Relaxed structures from a DFT study of an As dangling bond (backed by one As, one Ga and one In) near the interface of Al2O3 on As-terminated In0.5Ga0.5As(001)

They can include metastable forms and reference structures, such as a clean host or a free molecule. Learned potentials proposed many of the starting structures, and made any amorphous part.

A reaction's end (Al58As56Ga24H4In24O81), relaxed in HSE06:
247
Lattice="11.849 0 0 0 11.7451 0 -0.5169 -0.4714 31.2563" pbc="T T T"
As 0.931 0.739 0.22
As 7.95 2.078 0.237
As 4.153 4.716 0.198
As 8.118 7.745 0.268
As 10.654 4.83 0.394
H 5.256 5.745 0.394
As 0.662 6.496 0.492
As 3.461 9.34 0.635
As 9.597 9.693 0.649
In 11.806 2.756 1.562
In 5.789 8.726 1.555
Ga 2.656 11.47 1.598
Ga 8.522 0.004 1.747
In 5.717 2.94 1.679
Ga 2.626 5.718 1.892
Ga 9.007 5.932 1.856
In 11.693 8.607 1.88
As 4.113 1.304 3.012
As 10.089 1.386 3.107
As 7.384 4.41 3.107
As 4.191 7.192 3.175
As 7.249 10.174 3.207
As 1.415 4.12 3.291
As 1.394 10.132 3.295
As 10.142 7.281 3.508
Ga 8.692 2.829 4.577
In 5.657 11.664 4.643
Ga 2.846 2.724 4.673
In 5.717 5.718 4.687
Ga 2.808 8.639 4.672
In 11.59 11.617 4.665
In 11.722 5.644 4.776
Ga 8.653 8.749 4.765
As 1.417 1.293 6.126
As 7.32 1.362 6.081
As 4.13 10.151 6.143
As 4.174 4.204 6.16
As 10.028 4.229 6.159
As 1.451 7.186 6.167
As 7.282 7.226 6.161
As 10.045 10.18 6.2
Ga 8.67 -0.088 7.603
In 5.765 2.773 7.648
In 11.676 2.776 7.599
Ga 2.795 5.7 7.603
Ga 8.674 5.752 7.603
In 5.718 8.701 7.646
In 11.667 8.658 7.618
Ga 2.761 11.587 7.626
As 4.147 1.304 9.101
As 10.065 1.331 9.071
As 1.404 4.268 9.07
As 7.324 4.293 9.099
As 4.134 7.177 9.071
As 10.046 7.204 9.086
As 1.403 10.127 9.103
As 7.329 10.182 9.088
Ga 2.778 2.805 10.533
Ga 8.72 2.82 10.522
In 11.625 5.705 10.546
Ga 2.767 8.619 10.545
In 5.753 -0.133 10.607
In 11.651 -0.134 10.553
In 5.7 5.737 10.581
Ga 8.691 8.709 10.558
As 1.379 1.384 11.994
As 7.361 1.407 12.022
As 10.077 4.21 12.049
As 1.359 7.17 12.009
As 7.298 7.229 12.01
As 4.181 10.051 11.994
As 10.077 10.164 12.048
As 4.126 4.241 12.061
Ga 2.792 -0.153 13.305
Ga 8.653 5.712 13.404
Ga 8.758 -0.018 13.485
Ga 2.672 5.674 13.488
In -0.189 8.656 13.513
In -0.17 2.793 13.603
In 5.792 2.842 13.56
In 5.747 8.643 13.6
As 4.137 1.253 14.796
As 1.425 10.252 14.82
As 4.009 7.121 14.941
As 9.969 7.142 14.873
As 7.401 10.275 14.894
As 10.127 1.344 15.147
As 1.377 4.254 15.144
As 7.311 4.422 15.059
Ga 8.78 8.785 16.309
Ga 2.847 8.865 16.281
In 5.62 -0.195 16.373
Ga 2.775 2.533 16.414
Ga 8.699 2.936 16.471
In 11.52 5.794 16.486
In -0.084 -0.224 16.61
In 5.514 5.723 16.58
As 0.737 7.989 17.493
As 6.574 7.979 17.51
H 8.429 0.328 17.732
As 2.129 0.578 17.784
As 7.32 1.364 17.765
As 4.567 3.512 17.757
As 10.639 9.479 17.91
As 4.677 9.605 17.864
As 9.992 4.512 18.247
H 1.059 7.696 18.944
Al 3.014 3.957 19.446
O 9.604 -0.226 19.744
O 1.415 4.669 19.756
O 6.884 5.91 19.828
Al -0.16 3.754 19.867
Al 6.92 7.854 19.906
O -0.001 1.968 19.966
Al 8.638 5.722 19.976
Al 1.572 1.057 20.082
Al 7.471 1.749 20.193
O 6.945 9.626 20.188
O 4.525 0.36 20.318
O 8.779 7.495 20.398
Al 10.405 1.061 20.504
O 9.137 2.346 20.524
Al 8.335 10.681 20.515
O 3.829 5.172 20.561
Al 5.631 10.83 20.622
O 2.753 2.503 20.659
O 6.104 2.799 20.71
Al 4.507 1.97 20.762
O 7.128 0.173 20.949
Al 5.481 5.758 20.877
Al 2.14 5.846 21.046
O 5.458 7.523 21.088
O 1.13 -0.118 21.28
O 2.641 7.526 21.407
O 11.154 3.874 21.592
O 8.749 4.967 21.603
O 0.401 6.39 21.602
Al 9.84 8.257 21.662
O -0.307 8.889 21.847
O 9.138 9.886 21.876
Al 9.343 3.332 22.017
Al 4.148 8.327 22.01
O 4.74 10.044 22.015
O 10.503 0.752 22.282
O 6.248 5.134 22.403
Al 1.087 7.856 22.387
Al 0.645 10.404 22.367
O 4.423 2.661 22.498
Al 6.187 3.333 22.461
O 2 4.768 22.5
O 7.803 2.558 22.647
Al 0.202 4.99 22.633
Al 2.723 3.201 22.732
Al 7.93 5.899 22.921
O 9.271 7.176 22.985
O 1.93 9.403 23.028
Al 9.735 10.859 23.223
Al 11.423 1.854 23.33
O 1.249 2.434 23.3
Al 4.798 10.983 23.58
O 10.112 3.009 23.672
O 4.108 7.729 23.715
O 5.898 0.752 23.752
O 11.409 10.735 23.819
O 8.473 0.029 24.017
Al 7.477 1.49 24.018
O 3.546 0.518 24.116
O 1.244 7.301 24.084
O 7.089 7.046 24.24
O 6.125 3.157 24.312
O -0.394 5.175 24.319
Al 4.643 1.945 24.434
O 8.324 4.859 24.383
O 6.132 10.012 24.371
O 9.045 9.443 24.518
O 3.231 3.298 24.608
Al 8.805 7.721 24.623
Al 2.583 8.573 24.555
Al 5.39 7.184 24.784
O 3.768 9.972 24.846
Al 9.968 4.295 24.898
O -0.012 1.401 25
Al 7.711 10.453 24.956
Al 6.682 4.641 25.098
Al 1.54 2.391 25.201
O 5.11 5.479 25.258
Al 0.826 6.093 25.32
Al -0.121 -0.28 25.396
Al 3.029 -0.294 25.668
O 7.904 1.672 25.808
Al 3.599 4.612 25.803
O 2.482 5.903 25.939
O 1.363 10.743 25.934
O 9.582 6.987 25.954
Al 5.321 9.846 25.989
O 0.999 3.682 26.233
O 2.469 1.304 26.276
O 4.947 1.979 26.257
O 5.329 8.088 26.314
O 2.233 8.437 26.31
O 9.867 3.456 26.446
O 10.336 0.053 26.484
Al 9.528 1.671 26.605
O 7.112 10.248 26.591
O 6.823 4.105 26.746
Al 6.56 2.343 26.755
O 0.307 6.71 26.905
O 4.421 11.11 26.873
Al 10.597 7.551 27.242
O 11.153 9.251 27.265
Al 1.145 9.554 27.337
O 3.515 3.855 27.447
Al 3.507 2.036 27.531
Al 2.155 6.986 27.469
Al 1.119 3.656 27.97
Al 5.212 7.617 28.049
Al 10.638 10.826 27.987
O 3.84 6.526 28.248
Al 9.7 3.711 28.304
Al 6.763 4.849 28.344
Al 7.698 10.018 28.254
O 9.383 1.937 28.371
O 6.906 2.026 28.418
O 6.595 6.582 28.429
O 8.409 8.466 28.381
O 0.478 11.123 28.374
O 1.863 2.128 28.611
Al 4.76 11.22 28.637
O 11.364 4.101 28.671
O 1.692 5.287 28.699
O 1.79 8.449 28.65
O 9.056 11.118 28.707
O 8.47 4.915 28.755
O 10.348 6.755 28.828
O 4.714 9.157 28.779
O 4.463 1.337 28.892
Al 3.622 4.89 28.969
O 6.555 11.174 29.004
Al 8.446 6.862 29.098
Al 8.002 0.806 29.199
O 5.433 4.096 29.209
O 2.991 11.039 29.186
Al 1.564 0.457 29.346
Al -0.079 5.727 29.339
Al 3.071 9.276 29.581
Al 5.678 2.354 29.69
H 9.49 9.437 30.475

A reaction's end (Al58As56Ga24H4In24O81), relaxed in HSE06:
247
Lattice="11.849 0 0 0 11.7451 0 -0.5169 -0.4714 31.2563" pbc="T T T"
As 0.93 0.745 0.221
As 7.947 2.079 0.231
As 4.154 4.726 0.202
As 8.118 7.752 0.268
As 10.66 4.846 0.397
H 5.257 5.757 0.389
As 0.668 6.511 0.493
As 3.461 9.35 0.638
As 9.594 9.702 0.648
In 11.812 2.768 1.559
In 5.79 8.734 1.555
Ga 2.657 11.483 1.598
Ga 8.522 0.015 1.747
In 5.72 2.953 1.677
Ga 2.629 5.731 1.895
Ga 9.009 5.945 1.858
In 11.694 8.622 1.879
As 4.113 1.319 3.012
As 10.09 1.402 3.104
As 7.385 4.424 3.106
As 4.19 7.207 3.179
As 7.247 10.187 3.207
As 1.414 4.135 3.293
As 1.394 10.148 3.295
As 10.144 7.298 3.509
In 5.658 -0.064 4.644
Ga 8.694 2.845 4.577
Ga 2.848 2.741 4.675
In 5.719 5.734 4.687
Ga 2.806 8.656 4.675
In 11.593 11.637 4.663
In 11.723 5.663 4.778
Ga 8.652 8.765 4.764
As 1.417 1.314 6.129
As 7.319 1.382 6.083
As 4.128 10.172 6.145
As 4.173 4.224 6.161
As 10.028 4.249 6.16
As 1.448 7.207 6.174
As 7.281 7.244 6.163
As 10.044 10.201 6.195
Ga 8.673 -0.07 7.6
In 5.764 2.795 7.649
In 11.677 2.8 7.602
Ga 2.795 5.72 7.605
Ga 8.673 5.771 7.606
In 5.713 8.72 7.648
In 11.662 8.684 7.619
Ga 2.761 11.609 7.631
As 4.145 1.332 9.106
As 10.066 1.35 9.069
As 1.403 4.293 9.076
As 7.32 4.314 9.104
As 4.13 7.197 9.076
As 10.039 7.232 9.088
As 1.395 10.155 9.107
As 7.33 10.202 9.084
Ga 2.776 2.832 10.544
Ga 8.721 2.836 10.517
In 11.627 5.743 10.543
Ga 2.753 8.641 10.543
In 5.764 -0.103 10.598
In 11.657 -0.096 10.566
In 5.7 5.762 10.589
Ga 8.677 8.727 10.565
As 1.384 1.417 12.016
As 7.367 1.427 12.031
As 10.076 4.237 12.03
As 1.352 7.199 12.025
As 7.288 7.253 12.033
As 4.182 10.08 11.967
As 10.075 10.187 12.043
As 4.124 4.272 12.072
Ga 2.811 -0.14 13.303
Ga 8.645 5.705 13.4
Ga 8.77 -0.005 13.486
Ga 2.673 5.704 13.51
In -0.202 8.694 13.522
In -0.162 2.865 13.606
In 5.792 2.863 13.561
In 5.694 8.664 13.598
As 4.141 1.277 14.799
As 1.446 10.29 14.821
As 9.958 7.12 14.877
As 7.352 10.315 14.882
As 3.949 7.189 14.975
As 10.112 1.421 15.136
As 7.298 4.446 15.064
As 1.356 4.332 15.174
H 10.94 9.354 15.931
Ga 8.514 8.63 16.223
In 5.598 -0.166 16.41
Ga 2.802 2.623 16.383
Ga 2.652 8.813 16.408
In 0.071 0.048 16.536
Ga 8.714 3.012 16.51
In 5.458 5.732 16.54
In -0.209 6.019 16.593
As 10.739 9.536 17.433
As 6.479 7.962 17.558
H 8.459 0.358 17.744
As 2.233 0.659 17.811
As 7.343 1.39 17.757
As 4.595 3.536 17.75
As 4.639 9.642 17.895
As 0.814 8.012 17.973
As 10.03 4.563 18.222
Al 3.024 3.94 19.444
O 1.419 4.639 19.749
O 6.909 5.902 19.844
O 9.672 11.41 19.762
O -0.004 1.941 19.95
Al -0.161 3.733 19.852
Al 6.938 7.829 19.934
Al 8.667 5.706 19.977
Al 1.581 1.061 20.1
Al 7.46 1.742 20.183
O 6.964 9.592 20.196
O 4.508 0.345 20.334
O 8.813 7.489 20.387
Al 10.415 1.007 20.496
O 9.143 2.293 20.513
Al 8.34 10.659 20.523
O 3.834 5.159 20.553
Al 5.61 10.788 20.565
O 2.762 2.498 20.682
O 6.094 2.785 20.714
Al 4.506 1.946 20.801
O 7.123 0.153 20.898
Al 5.488 5.737 20.876
Al 2.13 5.841 21.023
O 5.467 7.5 21.097
O 1.127 -0.125 21.28
O 2.646 7.507 21.413
O 11.16 3.845 21.581
O 8.761 4.941 21.601
O 0.393 6.375 21.599
Al 9.84 8.237 21.686
O -0.315 8.88 21.849
O 9.121 9.859 21.898
Al 9.353 3.298 22.002
Al 4.15 8.308 22.009
O 4.744 10.022 22
O 10.507 0.725 22.281
O 6.256 5.113 22.402
Al 1.088 7.843 22.374
Al 0.643 10.391 22.366
O 4.429 2.65 22.517
Al 6.195 3.316 22.467
O 2.002 4.76 22.488
O 7.807 2.534 22.637
Al 0.204 4.969 22.622
Al 2.723 3.197 22.731
Al 7.936 5.866 22.922
O 9.258 7.153 22.992
O 1.929 9.392 23.02
Al 9.736 10.837 23.23
Al 11.429 1.833 23.323
O 1.25 2.424 23.294
Al 4.803 10.967 23.563
O 5.903 0.74 23.746
O 10.116 2.984 23.663
O 4.106 7.714 23.716
O 11.409 10.713 23.825
O 8.475 0.01 24.021
Al 7.482 1.474 24.018
O 3.55 0.504 24.108
O 1.238 7.294 24.078
O 6.138 3.144 24.316
O -0.392 5.156 24.31
O 7.083 7.005 24.259
Al 4.645 1.932 24.431
O 8.332 4.833 24.381
O 6.131 9.995 24.365
Al 2.58 8.562 24.549
O 9.041 9.418 24.53
O 3.226 3.286 24.608
Al 8.793 7.696 24.634
Al 5.381 7.164 24.788
O 3.767 9.959 24.839
Al 9.975 4.27 24.89
O -0.006 1.382 24.993
Al 7.708 10.435 24.956
Al 6.685 4.639 25.097
Al 1.541 2.378 25.197
O 5.103 5.459 25.26
Al 0.822 6.086 25.31
Al -0.118 -0.295 25.397
Al 3.031 -0.307 25.661
O 7.905 1.658 25.807
Al 3.592 4.597 25.804
O 2.475 5.889 25.935
O 1.365 10.731 25.935
O 9.578 6.965 25.961
Al 5.316 9.832 25.982
O 0.995 3.664 26.233
O 2.472 1.29 26.271
O 4.946 1.969 26.254
O 5.325 8.076 26.314
O 2.232 8.424 26.306
O 9.871 3.439 26.442
O 10.339 0.042 26.484
Al 9.528 1.657 26.606
O 7.105 10.235 26.59
Al 6.561 2.337 26.747
O 6.825 4.099 26.744
O 0.305 6.698 26.899
O 4.419 11.096 26.869
Al 10.597 7.538 27.241
O 11.153 9.238 27.262
Al 1.145 9.541 27.335
O 3.51 3.842 27.447
Al 3.504 2.023 27.528
Al 2.152 6.973 27.464
Al 1.115 3.643 27.968
Al 5.209 7.606 28.049
Al 10.636 10.812 27.985
O 3.837 6.514 28.243
Al 9.698 3.701 28.297
Al 6.762 4.839 28.344
Al 7.694 10.008 28.251
O 9.379 1.927 28.371
O 6.903 2.015 28.411
O 6.593 6.573 28.431
O 8.407 8.457 28.38
O 0.474 11.109 28.376
O 1.86 2.115 28.607
O 1.79 8.436 28.648
Al 4.757 11.208 28.632
O 11.361 4.089 28.672
O 1.688 5.274 28.699
O 9.053 11.108 28.702
O 8.469 4.904 28.755
O 10.348 6.745 28.829
O 4.712 9.146 28.78
O 4.46 1.326 28.889
Al 3.617 4.879 28.967
O 6.552 11.164 29.002
Al 8.446 6.853 29.097
Al 7.998 0.797 29.194
O 5.429 4.085 29.207
O 2.988 11.028 29.181
Al 1.561 0.446 29.343
Al -0.082 5.715 29.343
Al 3.068 9.267 29.58
Al 5.676 2.343 29.683
H 9.487 9.447 30.474
